Relaxed point defects in Sr2TiHfO6 (Pc)

Each is one defect in a periodic cell, named by the atoms that it adds and removes. Nearby atoms may have rearranged, and its site needn't be the most stable one. Unless it was free, the lattice is the bulk crystal's, which may come from another functional.

O in place of one Sr atom (Hf8O49Sr15Ti8, charge +2), loosely relaxed in r2SCAN:
80
Lattice="8.0015 -5.6623 5.6663 8.0015 5.6623 5.6663 -0.0201 0 11.333" pbc="T T T"
Hf 3.927 -1.375 2.803
O 4.247 0.196 4.017
O 4.161 -2.585 4.476
Sr 6.011 -1.27 5.568
Hf 3.945 1.424 5.576
Sr 6.034 4.227 5.625
O 6.08 1.411 5.723
Ti 7.996 1.416 5.725
O 3.867 -0.251 6.788
O 8.11 0.007 6.999
O 8.044 2.925 6.988
O 0.08 0.042 7.103
O 8.358 -5.364 7.21
O 8.282 -3.103 7.204
O 4.025 2.554 7.305
O 8.81 -4.221 7.924
O 6.114 -1.48 8.189
Sr 1.98 1.362 8.378
Hf 4.015 -1.424 8.452
Hf 11.932 -1.443 8.481
Sr 6.045 1.428 8.46
Sr 9.948 1.384 8.477
Sr 6.051 -4.213 8.561
O 9.901 -1.286 8.631
Ti 7.989 -1.382 8.685
O 9.906 4.065 8.663
Ti 7.993 4.18 8.682
O 4.152 0.251 9.614
O 12.135 0.279 9.605
O 7.858 0.015 9.896
O 7.768 2.794 9.863
O 7.824 -2.738 9.961
O 7.911 5.556 10.002
O 4.138 -2.567 10.142
O 12.1 -2.541 10.166
O 9.909 1.497 11.111
O 9.908 -4.164 11.325
Sr 9.891 -1.496 11.306
Hf 3.933 1.405 11.322
Hf 12.004 1.403 11.303
Sr 9.922 4.209 11.332
Ti 8.002 -4.299 11.358
Sr 6.023 -1.383 11.374
Ti 7.969 1.396 11.368
Sr 6.025 4.236 11.414
O 6.075 1.31 11.494
O 14.118 1.324 11.536
O 3.84 -0.313 12.405
O 11.811 -0.296 12.423
O 7.991 -2.828 12.742
O 8.17 0.011 12.719
O 8.051 2.86 12.679
O 4.075 2.641 12.903
O 11.888 2.533 12.999
O 14.113 -1.239 13.908
O 6.06 -1.352 13.967
O 6.056 4.292 14.031
Sr 6.024 -4.22 14.066
Ti 7.976 -1.36 14.11
Hf 12.01 -1.418 14.118
Ti 7.968 4.171 14.14
Sr 9.899 1.403 14.177
Sr 6.052 1.45 14.159
O 9.924 -1.551 14.263
O 9.935 4.252 14.26
O 11.998 0.264 15.276
O 7.967 -0.019 15.515
O 7.898 2.825 15.476
O 7.757 -2.795 15.6
O 7.903 5.605 15.63
O 12.216 -2.592 15.775
O 9.91 -4.131 16.629
Ti 7.961 -4.237 16.704
O 9.915 1.516 16.84
Sr 9.928 -1.42 16.916
Sr 9.909 4.188 16.918
Hf 11.977 1.419 16.971
O 14.049 1.333 17.074
O 11.84 -0.258 18.122
O 11.962 2.57 18.659

O in place of one Sr atom (Hf8O49Sr15Ti8, charge -2), loosely relaxed in r2SCAN:
80
Lattice="8.0015 -5.6623 5.6663 8.0015 5.6623 5.6663 -0.0201 0 11.333" pbc="T T T"
O 1.952 -1.35 2.659
O 3.447 0.241 3.989
O 4.946 0.243 3.966
O 3.934 -2.495 4.498
O 6.069 -4.096 5.604
Hf 4.08 1.455 5.618
Sr 1.925 -1.358 5.674
Sr 6.143 -1.442 5.67
Ti 7.992 1.429 5.717
Sr 6.157 4.239 5.659
O 6.119 1.635 5.905
O 4.071 -0.29 6.712
O 8.126 -2.787 6.932
O 7.934 -5.582 7.024
O 8.171 2.865 6.977
O 8.002 0.066 7.08
O 3.895 2.54 7.331
Sr 9.758 -4.175 8.385
O 6.069 -1.53 8.371
O 6.088 4.132 8.409
Sr 6.123 -4.213 8.455
Hf 4.001 -1.396 8.459
O 1.94 -1.265 8.455
O 9.949 -1.269 8.517
Sr 9.919 1.415 8.519
Sr 6.132 1.473 8.514
Ti 8.069 4.229 8.535
Ti 8.015 -1.365 8.552
O 12.087 0.317 9.55
O 4.097 0.328 9.562
O 8.043 -2.834 9.784
O 8.118 2.847 9.807
O 7.872 -0.038 9.885
O 7.986 5.644 9.851
O 3.96 -2.501 10.182
O 12.001 -2.495 10.199
O 1.94 1.257 11.208
O 9.936 1.29 11.212
O 6.089 1.607 11.202
O 9.953 -4.238 11.327
O 6.073 -4.129 11.293
Sr 6.141 -1.441 11.345
Sr 9.918 -1.411 11.344
Hf 4.04 1.427 11.338
Hf 11.997 1.426 11.28
Sr 6.153 4.257 11.315
Ti 8.056 -4.221 11.391
Ti 7.975 1.416 11.463
O 4.078 -0.315 12.379
O 12.107 -0.298 12.382
O 8.115 -2.779 12.609
O 8.161 2.899 12.634
O 7.977 -5.591 12.687
O 7.987 0.026 12.691
O 3.68 2.616 12.929
O 11.871 2.535 13.005
O 6.108 -1.745 13.994
O 6.079 4.272 14.038
Sr 6.123 -4.288 14.11
Hf 4.069 -1.39 14.098
Hf 12.009 -1.401 14.128
O 9.946 -1.262 14.109
Sr 9.903 -4.257 14.16
Ti 7.959 -1.384 14.225
Sr 9.834 1.388 14.197
Ti 7.974 4.175 14.211
O 12.122 0.33 15.215
O 8.107 -2.87 15.454
O 8.099 2.863 15.534
O 7.905 -0.106 15.612
O 11.951 -2.52 15.829
O 9.945 1.294 16.868
Ti 8.001 -4.25 16.977
Sr 9.928 -1.411 17.018
Hf 12.005 1.421 16.958
Sr 9.912 4.269 17.006
O 12.076 -0.287 18.066
O 11.893 2.547 18.676
Hf 12.028 -1.452 19.787
O 15.898 -0.033 21.202

O in place of one Sr atom (Hf8O49Sr15Ti8, charge -4), loosely relaxed in r2SCAN:
80
Lattice="8.0015 -5.6623 5.6663 8.0015 5.6623 5.6663 -0.0201 0 11.333" pbc="T T T"
Hf 3.878 -1.125 2.968
O 2.733 0.119 4.116
O 5.06 0.135 4.05
O 3.837 -2.526 4.494
Hf 3.893 1.242 5.344
O 6.055 -4.189 5.399
Sr 6.099 -1.454 5.572
O 6.074 1.718 5.599
Ti 7.909 1.439 5.718
Sr 6.049 4.205 5.67
Ti 8.004 -4.229 5.789
O 4.198 -0.245 6.761
O 7.968 2.873 6.942
O 7.845 -2.775 6.971
O 7.798 0.059 7.017
O 3.962 2.553 7.261
O 1.916 -1.328 8.202
O 9.927 -1.299 8.178
O 9.833 4.069 8.21
Hf 3.983 -1.388 8.44
Sr 5.987 1.404 8.355
Sr 9.889 1.49 8.423
O 6.023 4.106 8.536
Ti 8.019 4.277 8.547
Sr 6.157 -4.236 8.56
Ti 8.029 -1.461 8.581
O 6.052 -1.442 8.678
O 3.892 0.308 9.59
O 11.87 0.286 9.58
O 8.093 2.786 9.801
O 8.117 -2.811 9.853
O 0.113 -0.018 9.89
O 8.159 -0.048 9.867
O 7.871 5.557 9.953
O 11.851 -2.569 10.117
O 3.734 -2.516 10.133
O 6.032 1.406 11.009
O 6.018 -4.043 11.149
Hf 3.938 1.435 11.336
Ti 7.945 1.418 11.316
Hf 11.981 1.439 11.281
Sr 6.011 4.207 11.264
Sr 9.765 4.247 11.332
Ti 8.018 -4.227 11.369
Sr 9.897 -1.464 11.37
Sr 6.031 -1.436 11.392
O 9.922 1.404 11.483
O 9.842 -4.238 11.668
O 12.108 -0.275 12.391
O 4.071 -0.234 12.458
O 7.942 -2.753 12.62
O 7.836 2.891 12.569
O 15.782 0.028 12.694
O 7.803 0.078 12.685
O 4.355 2.686 12.86
O 12.122 2.535 13.017
O 9.909 -1.289 13.951
Sr 5.955 -4.22 14.11
O 6.059 -1.692 14.1
Hf 11.967 -1.443 14.08
Sr 6.268 1.601 14.131
Sr 9.906 -4.165 14.172
Ti 7.893 -1.442 14.179
Sr 9.914 1.416 14.169
Ti 7.976 4.351 14.227
O 6.046 4.277 14.383
O 11.995 0.299 15.245
O 8.165 2.847 15.43
O 8.131 -2.799 15.501
O 7.967 -0.015 15.507
O 11.775 -2.531 15.811
O 9.893 -4.266 17.029
Sr 9.793 -1.357 16.959
O 9.905 1.281 17.047
Hf 11.96 1.473 16.99
Sr 9.86 4.289 17.075
O 12.187 -0.211 18.128
O 15.751 0.078 18.413
O 11.951 2.629 18.644
Hf 11.925 -1.445 19.776

O in place of one Sr atom (Hf8O49Sr15Ti8, charge +1, atomic moments summing to 0.9 μB), loosely relaxed in r2SCAN:
80
Lattice="8.0015 -5.6623 5.6663 8.0015 5.6623 5.6663 -0.0201 0 11.333" pbc="T T T"
Hf 3.924 -1.369 2.804
O 4.236 0.198 4.016
O 4.175 -2.583 4.475
Sr 6.009 -1.252 5.563
Hf 3.937 1.422 5.571
Sr 6.036 4.204 5.644
O 6.079 1.412 5.723
Ti 7.992 1.417 5.724
O 6.134 -4.326 5.892
O 3.881 -0.252 6.785
O 8.115 0.002 7.003
O 8.056 2.937 6.977
O 0.084 0.049 7.109
O 8.392 -5.339 7.221
O 8.317 -3.119 7.211
O 4.013 2.555 7.302
O 8.81 -4.219 7.912
O 6.12 -1.502 8.167
Hf 4.013 -1.423 8.449
Sr 1.988 1.373 8.374
Sr 6.032 1.429 8.441
Hf 11.932 -1.446 8.48
Sr 9.955 1.385 8.475
Sr 6.003 -4.21 8.592
O 9.897 -1.284 8.645
Ti 7.986 -1.36 8.699
O 9.904 4.067 8.672
Ti 7.989 4.165 8.694
O 4.156 0.25 9.613
O 12.147 0.28 9.608
O 7.819 -2.741 9.948
O 7.836 0.016 9.906
O 7.754 2.782 9.867
O 7.902 5.549 9.999
O 4.15 -2.576 10.137
O 12.117 -2.534 10.172
O 9.91 1.49 11.097
O 9.909 -4.18 11.306
Sr 9.9 -1.506 11.327
Hf 3.942 1.406 11.328
Hf 11.997 1.406 11.303
Sr 9.929 4.235 11.332
Ti 8.006 -4.292 11.371
Sr 6.022 -1.4 11.394
Ti 7.968 1.402 11.385
Sr 6.024 4.254 11.414
O 6.076 1.309 11.505
O 3.83 -0.321 12.395
O 11.819 -0.294 12.422
O 8.003 -2.823 12.736
O 8.176 0.014 12.717
O 8.06 2.865 12.676
O 4.048 2.63 12.914
O 11.876 2.533 12.999
O 14.119 -1.225 13.89
Sr 6.008 -4.215 14.047
O 6.054 -1.343 13.954
O 6.06 4.29 14.014
Ti 7.968 -1.357 14.101
Hf 12.01 -1.42 14.118
Ti 7.967 4.163 14.137
Sr 6.045 1.433 14.17
Sr 9.907 1.393 14.183
O 9.931 -1.54 14.268
O 9.94 4.251 14.266
O 11.997 0.262 15.28
O 7.959 -0.018 15.522
O 7.89 2.822 15.472
O 7.751 -2.794 15.588
O 7.895 5.594 15.639
O 12.226 -2.594 15.778
O 9.901 -4.126 16.634
Ti 7.954 -4.237 16.673
O 9.917 1.506 16.825
Sr 9.936 -1.375 16.893
Sr 9.929 4.15 16.921
Hf 11.976 1.414 16.98
O 14.046 1.33 17.068
O 11.833 -0.264 18.122
O 11.941 2.57 18.657

O in place of one Sr atom (Hf8O49Sr15Ti8, charge -3, atomic moments summing to 0.9 μB), loosely relaxed in r2SCAN:
80
Lattice="8.0015 -5.6623 5.6663 8.0015 5.6623 5.6663 -0.0201 0 11.333" pbc="T T T"
Hf 3.907 -1.259 2.86
O 2.883 0.216 4.01
O 4.891 0.133 4.057
O 3.833 -2.519 4.5
O 6.055 -4.201 5.405
Hf 3.911 1.353 5.473
Sr 6.067 -1.463 5.595
O 6.053 1.701 5.59
Ti 7.913 1.433 5.722
Sr 6.063 4.225 5.66
Ti 8.002 -4.232 5.79
O 4.169 -0.247 6.759
O 7.964 2.874 6.945
O 7.84 -2.773 6.968
O 7.798 0.065 7.018
O 3.971 2.552 7.284
O 1.914 -1.352 8.205
O 9.921 -1.293 8.188
O 9.859 4.068 8.234
Hf 3.98 -1.389 8.45
Sr 6.012 1.401 8.399
Sr 9.874 1.457 8.428
Sr 6.16 -4.24 8.547
Ti 8.017 4.268 8.549
Ti 8.026 -1.467 8.576
O 6.032 4.141 8.552
O 6.052 -1.43 8.667
O 3.894 0.315 9.582
O 11.878 0.299 9.571
O 8.09 2.789 9.802
O 8.107 -2.803 9.861
O 0.105 -0.024 9.881
O 8.142 -0.042 9.868
O 7.948 5.561 9.948
O 3.746 -2.515 10.147
O 11.86 -2.524 10.154
O 6.034 1.412 11.026
O 6.029 -4.07 11.144
Hf 3.934 1.434 11.333
Ti 7.947 1.421 11.324
Hf 11.981 1.431 11.281
Sr 6.021 4.203 11.28
Sr 9.807 4.26 11.329
Ti 8.008 -4.229 11.374
Sr 6.059 -1.431 11.355
Sr 9.878 -1.424 11.373
O 9.92 1.408 11.477
O 9.863 -4.258 11.637
O 4.072 -0.266 12.42
O 12.097 -0.282 12.393
O 7.952 -2.761 12.629
O 7.842 2.889 12.581
O 15.803 0.024 12.692
O 7.812 0.077 12.688
O 4.333 2.666 12.881
O 12.131 2.543 13.007
O 9.902 -1.287 13.979
Sr 5.982 -4.244 14.119
O 6.037 -1.665 14.094
Hf 11.967 -1.423 14.099
Sr 6.242 1.581 14.129
Sr 9.888 -4.178 14.178
Ti 7.897 -1.44 14.185
Sr 9.906 1.428 14.162
Ti 7.973 4.329 14.22
O 6.044 4.272 14.362
O 11.994 0.312 15.236
O 8.147 2.839 15.434
O 8.107 -2.797 15.494
O 7.914 -0.014 15.513
O 11.791 -2.523 15.818
O 9.889 -4.253 17.011
Sr 9.785 -1.369 16.966
O 9.898 1.28 17.036
Hf 11.958 1.455 16.975
Sr 9.841 4.292 17.055
O 12.175 -0.222 18.118
O 15.771 0.079 18.406
O 11.963 2.6 18.655
Hf 11.92 -1.442 19.777

O in place of one Hf atom (Hf7O49Sr16Ti8, charge +2, atomic moments summing to 1.6 μB), loosely relaxed in r2SCAN:
80
Lattice="8.0015 -5.6623 5.6663 8.0015 5.6623 5.6663 -0.0201 0 11.333" pbc="T T T"
O 1.935 -1.285 2.715
Hf 3.98 -1.409 2.897
O 4.019 0.335 3.921
O 3.864 -2.482 4.567
O 6.034 -4.116 5.462
Hf 3.987 1.444 5.645
O 6.065 1.49 5.552
Sr 6.168 4.179 5.647
Ti 7.815 -4.219 5.674
Sr 6.112 -1.362 5.668
O 1.92 1.364 5.685
Ti 7.996 1.42 5.762
O 4.059 -0.281 6.797
O 8.004 -2.808 6.94
O 7.945 -5.553 7.004
O 8.032 2.869 6.994
O 7.913 0.06 7.075
O 3.998 2.494 7.409
O 9.958 -1.411 8.337
Hf 3.983 -1.517 8.441
O 6.074 4.218 8.442
O 6.057 -1.514 8.499
Hf 11.99 -1.298 8.529
Sr 9.835 1.435 8.515
Sr 6.127 -4.26 8.561
Sr 9.796 -4.263 8.62
Ti 7.986 -1.425 8.56
Sr 6.084 1.436 8.599
Ti 7.997 4.239 8.572
O 3.966 0.354 9.408
O 12.009 0.372 9.506
O 8.064 -2.848 9.827
O 8.119 2.858 9.817
O 8.033 -0.076 9.874
O 0.073 -0.006 9.914
O 7.969 5.642 9.893
O 3.891 -2.506 10.21
O 11.906 -2.525 10.152
O 6.174 1.496 11.129
O 6.035 -4.157 11.229
Sr 6.078 -1.355 11.3
Sr 9.814 -1.408 11.336
O 9.94 1.308 11.313
Hf 11.916 1.421 11.302
Sr 6.077 4.129 11.337
Ti 7.952 -4.251 11.409
Ti 7.927 1.405 11.417
Sr 9.813 4.28 11.367
O 2.34 1.425 11.677
O 3.689 1.395 11.929
O 12.134 -0.331 12.301
O 4.046 -0.286 12.371
O 7.959 -2.807 12.673
O 8.005 2.86 12.693
O 7.881 0.031 12.763
O 3.969 2.208 13.03
O 12.01 2.443 13.046
Hf 11.998 -1.368 14.015
O 9.931 -1.324 13.96
O 9.92 4.261 14.022
Sr 9.876 -4.253 14.129
Sr 6.109 -4.199 14.1
Ti 8.008 -1.413 14.215
Sr 6.147 1.383 14.21
Sr 9.836 1.403 14.198
O 6.026 4.146 14.168
Ti 8 4.217 14.217
O 6.048 -1.498 14.252
O 11.982 0.278 15.249
O 8.202 -2.882 15.518
O 8.062 2.829 15.509
O 8 -0.055 15.567
O 11.915 -2.265 15.903
Sr 9.835 -1.377 17.038
O 9.919 1.341 17.014
Hf 11.976 1.415 16.988
Sr 9.87 4.263 17.04
O 12.078 -0.335 18.068
O 15.898 0.055 18.404
O 11.972 2.609 18.664

O in place of one Hf atom (Hf7O49Sr16Ti8, charge -2), loosely relaxed in r2SCAN:
80
Lattice="8.0015 -5.6623 5.6663 8.0015 5.6623 5.6663 -0.0201 0 11.333" pbc="T T T"
O 1.924 -1.183 2.585
Hf 3.966 -1.382 2.891
O 3.994 0.368 3.899
O 3.699 -2.52 4.47
O 6.006 -3.914 5.451
O 6.074 1.477 5.533
O 1.904 1.342 5.634
Hf 3.969 1.422 5.647
Ti 7.948 -4.289 5.736
Sr 6.169 -1.409 5.661
Sr 6.146 4.118 5.695
Ti 8.036 1.367 5.765
O 4.087 -0.329 6.681
O 8.046 -2.818 6.987
O 8.057 2.835 6.983
O 7.879 0.026 7.068
O 4.008 2.528 7.343
O 6.048 -1.655 8.432
Hf 3.96 -1.411 8.434
O 9.979 -1.334 8.389
O 1.878 -1.145 8.429
Sr 9.753 -4.334 8.501
Sr 6.065 -4.24 8.495
Sr 9.912 1.371 8.52
Ti 7.978 -1.477 8.552
Sr 6.046 1.414 8.592
O 6.082 4.045 8.583
Ti 8.006 4.218 8.583
Sr 2.246 1.476 8.919
O 12.171 0.331 9.482
O 4.223 0.136 9.569
O 8.105 -2.885 9.799
O 7.959 -0.13 9.841
O 8.331 2.861 9.808
O 7.948 5.609 9.881
O 3.738 -2.587 10.108
O 11.941 -2.477 10.225
O 6.338 1.601 11.003
O 6.031 -4.059 11.175
Sr 5.909 -1.132 11.192
O 9.988 1.066 11.175
Sr 9.824 -1.464 11.335
Sr 1.923 -1.313 11.336
O 1.692 1.15 11.264
Hf 11.998 1.398 11.292
Sr 5.969 4.026 11.276
Ti 7.938 -4.24 11.427
Ti 8.055 1.408 11.414
Sr 9.833 4.336 11.416
O 12.284 -0.276 12.376
O 4.423 1.441 12.377
O 4.012 0.022 12.536
O 7.953 -2.786 12.642
O 7.834 0.036 12.728
O 15.698 0.041 12.727
O 8.223 2.822 12.677
O 3.548 2.435 13.042
O 11.813 2.499 12.967
O 9.931 -1.238 13.912
O 6.013 3.883 13.993
Hf 12.004 -1.398 14.137
Sr 6.167 -4.133 14.153
Ti 8.031 -1.427 14.192
Sr 9.898 1.409 14.236
Ti 7.967 4.248 14.219
O 6.006 -1.464 14.264
Sr 6.183 1.35 14.252
O 12.057 0.351 15.206
O 8.145 -2.814 15.439
O 7.994 -0.03 15.539
O 8.12 2.832 15.497
O 11.773 -2.438 15.757
O 9.929 1.235 17.032
Hf 11.998 1.416 16.953
Sr 9.967 -1.586 17.097
O 12.115 -0.31 18.07
O 15.771 0.022 18.344
O 11.938 2.72 18.564
Hf 12.015 -1.387 19.842
O 15.682 -0.092 21.187

O in place of one Hf atom (Hf7O49Sr16Ti8, charge -4), loosely relaxed in r2SCAN:
80
Lattice="8.0015 -5.6623 5.6663 8.0015 5.6623 5.6663 -0.0201 0 11.333" pbc="T T T"
O 1.897 -1.322 2.641
Sr 1.866 1.228 2.793
O 4.023 0.289 3.884
O 3.659 -2.582 4.511
O 6.068 1.55 5.441
O 6.031 -3.99 5.493
Sr 6.183 -1.459 5.637
O 1.915 1.228 5.637
Hf 3.976 1.385 5.609
Sr 6.14 4.184 5.599
Ti 8.033 -4.267 5.728
Ti 8.013 1.404 5.739
O 4.153 -0.373 6.639
O 8.121 -2.796 6.989
O 7.802 0.047 7.011
O 8.008 2.826 6.988
O 3.985 2.499 7.307
O 1.925 -1.193 8.321
O 6.069 -1.692 8.416
Hf 3.987 -1.44 8.399
O 9.903 -1.038 8.449
Sr 6.096 -4.238 8.482
Ti 8.034 -1.451 8.559
Sr 6.046 1.425 8.597
Sr 9.934 1.451 8.573
O 6.052 4.049 8.572
Ti 7.984 4.222 8.565
Sr 2.234 1.45 8.924
O 4.217 0.14 9.492
O 12.136 0.304 9.527
O 8.218 -2.865 9.789
O 7.867 -0.082 9.848
O 8.204 2.843 9.844
O 7.951 5.62 9.837
O 3.772 -2.582 10.129
O 11.809 -2.561 10.136
O 6.064 -4.025 11.13
Sr 5.839 -1.1 11.143
O 6.23 1.525 11.1
Sr 9.84 -1.438 11.315
O 1.754 1.111 11.323
O 9.94 1.097 11.265
Hf 11.996 1.388 11.269
Sr 5.911 3.956 11.251
Ti 7.961 -4.269 11.415
Sr 2.01 -1.297 11.365
Ti 7.975 1.376 11.405
Sr 9.826 4.277 11.379
O 12.222 -0.346 12.329
O 4.064 -0.417 12.5
O 8.025 -2.864 12.682
O 7.794 -0.033 12.711
O 15.739 0.023 12.73
O 8.101 2.79 12.711
O 4.576 2.626 12.92
O 11.864 2.431 13.006
O 9.921 -1.224 13.898
Hf 3.998 -1.449 14.122
Hf 11.991 -1.415 14.108
Sr 6.139 -4.26 14.165
Ti 8.022 -1.458 14.183
Sr 6.123 1.293 14.158
Sr 9.889 1.409 14.213
Ti 7.982 4.245 14.236
O 6.055 -1.595 14.319
O 6.096 4.127 14.305
O 12.048 0.326 15.198
O 8.206 -2.813 15.495
O 7.994 -0.031 15.509
O 8.2 2.849 15.518
O 11.725 -2.463 15.716
Sr 9.936 -1.431 17.007
O 9.932 1.236 17.032
Hf 12.021 1.41 16.961
O 12.195 -0.308 18.046
O 15.759 -0.02 18.297
O 11.143 -2.876 18.561
O 11.97 2.447 18.708
Hf 11.975 -1.424 19.782
O 15.891 -0.014 21.177

O in place of one Hf atom (Hf7O49Sr16Ti8, charge +1, atomic moments summing to 0.8 μB), loosely relaxed in r2SCAN:
80
Lattice="8.0015 -5.6623 5.6663 8.0015 5.6623 5.6663 -0.0201 0 11.333" pbc="T T T"
O 1.926 -1.274 2.707
Hf 3.977 -1.399 2.894
O 4.017 0.361 3.869
O 3.835 -2.505 4.534
O 6.032 -4.046 5.513
O 6.068 1.495 5.533
O 1.914 1.357 5.647
Hf 3.987 1.413 5.635
Ti 7.812 -4.212 5.696
Sr 6.121 -1.36 5.669
Sr 6.174 4.16 5.65
Ti 7.995 1.42 5.771
O 4.048 -0.345 6.663
O 8.066 -2.808 6.949
O 7.909 -5.554 7.015
O 8.049 2.872 6.987
O 7.92 0.061 7.069
O 3.989 2.49 7.378
O 6.064 -1.551 8.411
Hf 3.985 -1.387 8.449
O 1.91 -1.306 8.388
O 9.957 -1.349 8.386
O 6.07 4.171 8.45
Hf 12.002 -1.289 8.537
Sr 9.84 1.44 8.533
Sr 9.77 -4.263 8.62
Sr 6.078 -4.21 8.577
Ti 7.977 -1.412 8.562
Sr 2.019 1.404 8.619
Ti 7.996 4.246 8.581
Sr 6.004 1.442 8.689
O 4.038 0.239 9.507
O 12.096 0.378 9.497
O 8.048 -2.834 9.828
O 8.127 2.858 9.83
O 7.947 -0.065 9.872
O 0.011 0.007 9.926
O 3.893 -2.603 10.126
O 11.91 -2.53 10.14
Sr 6.003 -1.272 11.24
O 9.947 1.221 11.231
O 6.193 1.558 11.245
O 6.036 -4.162 11.259
Sr 9.811 -1.423 11.336
Hf 11.917 1.432 11.318
Sr 6.06 4.143 11.325
Ti 7.96 -4.236 11.437
Ti 7.955 1.425 11.438
Sr 9.835 4.303 11.384
O 2.3 1.34 11.66
O 3.654 1.363 11.919
O 12.16 -0.335 12.307
O 4.044 -0.281 12.408
O 7.976 -2.8 12.677
O 8.111 2.863 12.703
O 7.894 0.029 12.765
O 3.892 2.203 12.994
O 11.916 2.455 13.025
Hf 12.006 -1.376 14.014
O 9.938 -1.309 13.965
Sr 6.143 -4.161 14.115
O 6.031 4.098 14.116
O 6.046 -1.503 14.243
Ti 8.018 -1.399 14.212
Sr 6.133 1.399 14.175
Sr 9.875 1.433 14.243
Ti 8.01 4.239 14.218
O 12.01 0.231 15.274
O 8.209 -2.875 15.521
O 8.077 2.85 15.509
O 7.999 -0.05 15.562
O 15.943 -0.022 15.551
O 11.886 -2.389 15.853
Sr 9.854 -1.381 17.04
O 9.921 1.323 17.004
Hf 11.982 1.409 16.992
Sr 9.922 4.266 17.007
O 12.055 -0.373 18.049
O 15.884 0.057 18.404
O 11.948 2.617 18.647

O in place of one Hf atom (Hf7O49Sr16Ti8, charge -1, atomic moments summing to 0.9 μB), loosely relaxed in r2SCAN:
80
Lattice="8.0015 -5.6623 5.6663 8.0015 5.6623 5.6663 -0.0201 0 11.333" pbc="T T T"
O 1.941 -1.169 2.57
Hf 3.956 -1.405 2.917
O 4.017 0.4 3.829
O 3.738 -2.506 4.482
O 6.003 -3.933 5.474
O 6.074 1.485 5.526
O 1.903 1.297 5.621
Hf 3.975 1.412 5.635
Sr 6.171 -1.425 5.684
Sr 6.135 4.116 5.71
Ti 7.949 -4.286 5.751
Ti 8.03 1.375 5.776
O 4.091 -0.333 6.678
O 8.061 -2.824 6.989
O 8.064 2.837 6.991
O 7.886 0.028 7.068
O 3.975 2.536 7.317
O 6.052 -1.635 8.425
Hf 3.967 -1.418 8.442
O 9.987 -1.335 8.368
O 1.877 -1.157 8.426
Sr 6.053 -4.232 8.5
Hf 12.033 -1.342 8.524
Sr 9.889 1.372 8.515
Sr 9.701 -4.34 8.563
Ti 7.988 -1.465 8.555
Sr 6.007 1.409 8.628
O 6.082 4.032 8.56
Ti 7.995 4.213 8.576
Sr 2.205 1.465 8.886
O 12.178 0.352 9.478
O 4.186 0.113 9.604
O 8.089 -2.866 9.819
O 7.971 -0.119 9.837
O 8.322 2.864 9.806
O 7.929 5.605 9.884
O 3.764 -2.607 10.1
O 11.92 -2.495 10.188
O 6.335 1.577 11.043
O 6.036 -4.062 11.199
Sr 5.98 -1.222 11.214
O 9.998 1.088 11.16
O 1.695 1.142 11.259
Hf 12.002 1.385 11.314
Sr 6.006 4.056 11.276
Ti 7.944 -4.246 11.431
Sr 9.856 -1.464 11.366
Ti 8.06 1.408 11.417
Sr 9.835 4.31 11.446
O 12.248 -0.288 12.377
O 4.026 0.211 12.445
O 4.382 1.518 12.394
O 7.982 -2.794 12.651
O 7.881 0.03 12.724
O 15.708 0.038 12.732
O 8.209 2.82 12.678
O 3.494 2.382 12.991
O 11.81 2.496 12.963
O 9.934 -1.256 13.954
O 6 3.87 13.975
Sr 6.167 -4.125 14.149
O 6 -1.43 14.171
Ti 8.034 -1.425 14.194
Hf 12.007 -1.416 14.158
Sr 9.912 1.405 14.237
Ti 7.966 4.254 14.212
Sr 6.26 1.361 14.29
O 12.058 0.335 15.22
O 8.107 -2.819 15.439
O 8.118 2.83 15.496
O 7.994 -0.042 15.554
O 11.799 -2.463 15.771
O 9.93 1.237 17.029
Hf 11.997 1.411 16.958
Sr 9.892 4.31 16.973
Sr 9.944 -1.547 17.054
O 12.113 -0.326 18.065
O 15.782 0.022 18.358
O 11.94 2.749 18.545
O 15.69 -0.093 21.184

O in place of one Hf atom (Hf7O49Sr16Ti8, charge -3, atomic moments summing to 0.9 μB), loosely relaxed in r2SCAN:
80
Lattice="8.0015 -5.6623 5.6663 8.0015 5.6623 5.6663 -0.0201 0 11.333" pbc="T T T"
O 1.896 -1.31 2.66
Sr 1.838 1.235 2.849
O 4.034 0.291 3.886
O 3.685 -2.57 4.529
O 6.033 -3.991 5.48
O 6.065 1.541 5.473
Sr 6.164 -1.447 5.633
O 1.908 1.232 5.614
Hf 3.973 1.383 5.607
Sr 6.154 4.161 5.631
Ti 8.011 -4.264 5.742
Ti 8.02 1.394 5.751
O 4.131 -0.364 6.657
O 8.098 -2.794 6.992
O 7.821 0.048 7.028
O 8.027 2.832 6.987
O 3.955 2.52 7.285
O 1.91 -1.221 8.333
O 6.072 -1.664 8.435
Hf 3.984 -1.429 8.419
O 9.948 -1.134 8.389
Sr 6.097 -4.236 8.503
O 6.055 4.045 8.543
Ti 8.009 -1.461 8.555
Sr 6.018 1.427 8.598
Sr 9.9 1.447 8.563
Ti 7.987 4.213 8.563
Sr 2.226 1.461 8.912
O 4.19 0.147 9.51
O 12.119 0.331 9.516
O 8.195 -2.861 9.789
O 7.923 -0.075 9.838
O 8.193 2.84 9.84
O 7.927 5.611 9.849
O 3.776 -2.586 10.14
O 11.812 -2.577 10.077
O 6.222 1.533 11.103
O 6.062 -4.041 11.156
Sr 5.841 -1.092 11.164
Sr 5.964 4.011 11.222
Sr 9.845 -1.44 11.331
O 9.947 1.124 11.28
O 1.754 1.168 11.323
Hf 11.996 1.411 11.303
Ti 7.96 -4.268 11.426
Sr 2.021 -1.263 11.363
Ti 7.981 1.382 11.414
Sr 9.829 4.28 11.369
O 12.22 -0.349 12.31
O 4.051 -0.416 12.499
O 8.036 -2.852 12.682
O 7.8 -0.015 12.714
O 15.753 0.032 12.731
O 8.087 2.806 12.703
O 4.579 2.515 12.781
O 11.888 2.436 13.028
O 9.921 -1.212 13.91
Hf 3.994 -1.443 14.123
Hf 11.992 -1.405 14.109
Sr 6.164 -4.212 14.171
Ti 8.025 -1.459 14.187
Sr 6.158 1.286 14.212
Sr 9.896 1.406 14.221
Ti 7.995 4.234 14.231
O 6.059 -1.577 14.298
O 6.044 4.077 14.252
O 12.059 0.33 15.202
O 8.193 -2.816 15.482
O 7.989 -0.033 15.525
O 8.169 2.833 15.501
O 11.739 -2.464 15.71
Sr 9.926 -1.436 16.995
O 9.932 1.226 17.031
Hf 12.016 1.412 16.97
O 12.18 -0.349 18.031
O 15.768 -0.006 18.322
O 11.229 -3.013 18.473
O 11.964 2.434 18.725
Hf 11.99 -1.324 19.819
O 15.868 -0.042 21.185
